Relaxed structures: Sr2AlNbO6

Biaxial strain was applied to Sr2AlNbO6 in the (001) plane. Positive strain is tensile. The atoms and the rest of the lattice relaxed, so that the only stress is the imposed one.

Sr2AlNbO6 (Fm-3m), -1% biaxial strain in the (001) plane, relaxed in r2SCAN (VASP):
{"group": "I4/mmm", "cell": {"a": 5.453, "c": 7.848}, "sites": [["Al", "2a", 0, 0, 0], ["Nb", "2b", 0, 0, 0.5], ["O", "4e", 0, 0, 0.2463], ["O", "8h", 0.2446, 0.2446, 0], ["Sr", "4d", 0, 0.5, 0.25]]}

Sr2AlNbO6 (Fm-3m), -1% biaxial strain in the (001) plane, relaxed in PBEsol (VASP):
{"group": "I4/mmm", "cell": {"a": 5.438, "c": 7.825}, "sites": [["Al", "2a", 0, 0, 0], ["Nb", "2b", 0, 0, 0.5], ["O", "4e", 0, 0, 0.2465], ["O", "8h", 0.2448, 0.2448, 0], ["Sr", "4d", 0, 0.5, 0.25]]}

Sr2AlNbO6 (Fm-3m), -1% biaxial strain in the (001) plane, relaxed in HSE06 (VASP):
{"group": "I4/mmm", "cell": {"a": 5.441, "c": 7.834}, "sites": [["Al", "2a", 0, 0, 0], ["Nb", "2b", 0, 0, 0.5], ["O", "4e", 0, 0, 0.2474], ["O", "8h", 0.2455, 0.2455, 0], ["Sr", "4d", 0, 0.5, 0.25]]}

Sr2AlNbO6 (Fm-3m), +1% biaxial strain in the (001) plane, relaxed in r2SCAN (VASP):
{"group": "I4/mmm", "cell": {"a": 5.563, "c": 7.735}, "sites": [["Al", "2a", 0, 0, 0], ["Nb", "2b", 0, 0, 0.5], ["O", "4e", 0, 0, 0.2446], ["O", "8h", 0.2463, 0.2463, 0], ["Sr", "4d", 0, 0.5, 0.25]]}

Sr2AlNbO6 (Fm-3m), +1% biaxial strain in the (001) plane, relaxed in PBEsol (VASP):
{"group": "I4/mmm", "cell": {"a": 5.548, "c": 7.716}, "sites": [["Al", "2a", 0, 0, 0], ["Nb", "2b", 0, 0, 0.5], ["O", "4e", 0, 0, 0.2448], ["O", "8h", 0.2465, 0.2465, 0], ["Sr", "4d", 0, 0.5, 0.25]]}

Sr2AlNbO6 (Fm-3m), +1% biaxial strain in the (001) plane, relaxed in HSE06 (VASP):
{"group": "I4/mmm", "cell": {"a": 5.551, "c": 7.715}, "sites": [["Al", "2a", 0, 0, 0], ["Nb", "2b", 0, 0, 0.5], ["O", "4e", 0, 0, 0.2454], ["O", "8h", 0.2474, 0.2474, 0], ["Sr", "4d", 0, 0.5, 0.25]]}

Sr2AlNbO6 (Fm-3m), +2% biaxial strain in the (001) plane, relaxed in r2SCAN (VASP):
{"group": "I4/mmm", "cell": {"a": 5.618, "c": 7.684}, "sites": [["Al", "2a", 0, 0, 0], ["Nb", "2b", 0, 0, 0.5], ["O", "4e", 0, 0, 0.2437], ["O", "8h", 0.2473, 0.2473, 0], ["Sr", "4d", 0, 0.5, 0.25]]}

Sr2AlNbO6 (Fm-3m), +2% biaxial strain in the (001) plane, relaxed in PBEsol (VASP):
{"group": "I4/mmm", "cell": {"a": 5.603, "c": 7.667}, "sites": [["Al", "2a", 0, 0, 0], ["Nb", "2b", 0, 0, 0.5], ["O", "4e", 0, 0, 0.244], ["O", "8h", 0.2475, 0.2475, 0], ["Sr", "4d", 0, 0.5, 0.25]]}

Sr2AlNbO6 (Fm-3m), +2% biaxial strain in the (001) plane, relaxed in HSE06 (VASP):
{"group": "I4/mmm", "cell": {"a": 5.606, "c": 7.663}, "sites": [["Al", "2a", 0, 0, 0], ["Nb", "2b", 0, 0, 0.5], ["O", "4e", 0, 0, 0.2445], ["O", "8h", 0.2485, 0.2485, 0], ["Sr", "4d", 0, 0.5, 0.25]]}

Sr2AlNbO6 (Fm-3m), +2% biaxial strain in the (001) plane, other dimensions held, relaxed in r2SCAN (VASP):
{"group": "I4/mmm", "cell": {"a": 5.618, "c": 7.79}, "sites": [["Al", "2a", 0, 0, 0], ["Nb", "2b", 0, 0, 0.5], ["O", "4e", 0, 0, 0.2449], ["O", "8h", 0.2471, 0.2471, 0], ["Sr", "4d", 0, 0.5, 0.25]]}

Sr2AlNbO6 (Fm-3m), +2% biaxial strain in the (001) plane, other dimensions held, relaxed in PBEsol (VASP):
{"group": "I4/mmm", "cell": {"a": 5.603, "c": 7.769}, "sites": [["Al", "2a", 0, 0, 0], ["Nb", "2b", 0, 0, 0.5], ["O", "4e", 0, 0, 0.2451], ["O", "8h", 0.2473, 0.2473, 0], ["Sr", "4d", 0, 0.5, 0.25]]}
